Relaxed structures: Be2SSe

In Be2SSe, a fraction x of the Be atoms was replaced by Hg. Every composition used one cell of 8 atoms with 4 of these sites, and the atoms and the lattice relaxed.

Be2SSe (P-4m2), relaxed in AM05 (VASP):
{"group": "P-4m2", "cell": {"a": 3.534, "c": 4.994}, "sites": [["Be", "2g", 0, 0.5, 0.7361], ["S", "1c", 0.5, 0.5, 0.5], ["Se", "1a", 0, 0, 0]]}

Be2SSe (P-4m2), relaxed in optPBE-vdW (VASP):
{"group": "P-4m2", "cell": {"a": 3.57, "c": 5.047}, "sites": [["Be", "2g", 0, 0.5, 0.736], ["S", "1c", 0.5, 0.5, 0.5], ["Se", "1a", 0, 0, 0]]}

Be2SSe (P-4m2), relaxed in B3PW91 (VASP):
{"group": "P-4m2", "cell": {"a": 3.544, "c": 5.01}, "sites": [["Be", "2g", 0, 0.5, 0.7365], ["S", "1c", 0.5, 0.5, 0.5], ["Se", "1a", 0, 0, 0]]}

Be3HgS2Se2 (Fmm2), relaxed in PBEsol (our DFT code):
{"group": "Fmm2", "cell": {"a": 7.423, "b": 7.449, "c": 10.33}, "sites": [["Be", "4a", 0, 0, 0.384], ["Be", "8b", 0.25, 0.25, 0.1181], ["Hg", "4a", 0, 0, 0.8803], ["S", "8c", 0, 0.2182, 0.513], ["Se", "8d", 0.2184, 0, 0.2368]]}

Be3HgS2Se2 (Fmm2), relaxed in optPBE-vdW (VASP):
{"group": "Fmm2", "cell": {"a": 7.551, "b": 7.584, "c": 10.491}, "sites": [["Be", "4a", 0, 0, 0.3853], ["Be", "8b", 0.25, 0.25, 0.1181], ["Hg", "4a", 0, 0, 0.8786], ["S", "8c", 0, 0.2168, 0.5137], ["Se", "8d", 0.2166, 0, 0.2363]]}

Be3HgS2Se2 (Fmm2), relaxed in r2SCAN+D3(BJ) (VASP):
{"group": "Fmm2", "cell": {"a": 7.451, "b": 7.477, "c": 10.344}, "sites": [["Be", "4a", 0, 0, 0.384], ["Be", "8b", 0.25, 0.25, 0.1183], ["Hg", "4a", 0, 0, 0.8799], ["S", "8c", 0, 0.2179, 0.5131], ["Se", "8d", 0.2183, 0, 0.2367]]}

Be3HgS2Se2 (Fmm2), relaxed in B3PW91 (VASP):
{"group": "Fmm2", "cell": {"a": 7.487, "b": 7.51, "c": 10.416}, "sites": [["Be", "4a", 0, 0, 0.3843], ["Be", "8b", 0.25, 0.25, 0.1184], ["Hg", "4a", 0, 0, 0.8793], ["S", "8c", 0, 0.2183, 0.5129], ["Se", "8d", 0.2184, 0, 0.2369]]}

Be3HgS2Se2 (Fmm2), relaxed in HSE06 (our DFT code):
{"group": "Fmm2", "cell": {"a": 7.461, "b": 7.486, "c": 10.38}, "sites": [["Be", "4a", 0, 0, 0.384], ["Be", "8b", 0.25, 0.25, 0.1184], ["Hg", "4a", 0, 0, 0.8797], ["S", "8c", 0, 0.2186, 0.5127], ["Se", "8d", 0.2189, 0, 0.237]]}

BeHg3S2Se2 (Fmm2), relaxed in r2SCAN (our DFT code):
{"group": "Fmm2", "cell": {"a": 8.151, "b": 8.265, "c": 11.43}, "sites": [["Be", "4a", 0, 0, 0.6088], ["Hg", "4a", 0, 0, 0.1347], ["Hg", "8b", 0.25, 0.25, 0.3826], ["S", "8d", 0.2188, 0, 0.5119], ["Se", "8c", 0, 0.2145, 0.7337]]}

BeHg3S2Se2 (Fmm2), relaxed in PBEsol (our DFT code):
{"group": "Fmm2", "cell": {"a": 8.074, "b": 8.182, "c": 11.366}, "sites": [["Be", "4a", 0, 0, 0.6104], ["Hg", "4a", 0, 0, 0.1312], ["Hg", "8b", 0.25, 0.25, 0.3826], ["S", "8d", 0.2195, 0, 0.5123], ["Se", "8c", 0, 0.215, 0.7343]]}

BeHg3S2Se2 (Fmm2), relaxed in optPBE-vdW (VASP):
{"group": "Fmm2", "cell": {"a": 8.301, "b": 8.385, "c": 11.599}, "sites": [["Be", "4a", 0, 0, 0.6055], ["Hg", "4a", 0, 0, 0.1382], ["Hg", "8b", 0.25, 0.25, 0.3824], ["S", "8d", 0.2171, 0, 0.5128], ["Se", "8c", 0, 0.2112, 0.733]]}

BeHg3S2Se2 (Fmm2), relaxed in r2SCAN+D3(BJ) (VASP):
{"group": "Fmm2", "cell": {"a": 8.113, "b": 8.236, "c": 11.38}, "sites": [["Be", "4a", 0, 0, 0.6089], ["Hg", "4a", 0, 0, 0.1345], ["Hg", "8b", 0.25, 0.25, 0.3826], ["S", "8d", 0.2189, 0, 0.5121], ["Se", "8c", 0, 0.214, 0.7336]]}

BeHg3S2Se2 (Fmm2), relaxed in B3PW91 (VASP):
{"group": "Fmm2", "cell": {"a": 8.184, "b": 8.272, "c": 11.492}, "sites": [["Be", "4a", 0, 0, 0.6095], ["Hg", "4a", 0, 0, 0.1332], ["Hg", "8b", 0.25, 0.25, 0.3821], ["S", "8d", 0.2183, 0, 0.5124], ["Se", "8c", 0, 0.215, 0.7342]]}

Hg2SSe (P-4m2), relaxed in optPBE-vdW (VASP):
{"group": "P-4m2", "cell": {"a": 4.357, "c": 6.182}, "sites": [["Hg", "2g", 0, 0.5, 0.738], ["S", "1c", 0.5, 0.5, 0.5], ["Se", "1a", 0, 0, 0]]}

Hg2SSe (P-4m2), relaxed in B3PW91 (VASP):
{"group": "P-4m2", "cell": {"a": 4.298, "c": 6.09}, "sites": [["Hg", "2g", 0, 0.5, 0.7385], ["S", "1c", 0.5, 0.5, 0.5], ["Se", "1a", 0, 0, 0]]}

Hg2SSe (P-4m2), relaxed in HSE06 (VASP):
{"group": "P-4m2", "cell": {"a": 4.285, "c": 6.048}, "sites": [["Hg", "2g", 0, 0.5, 0.7386], ["S", "1c", 0.5, 0.5, 0.5], ["Se", "1a", 0, 0, 0]]}
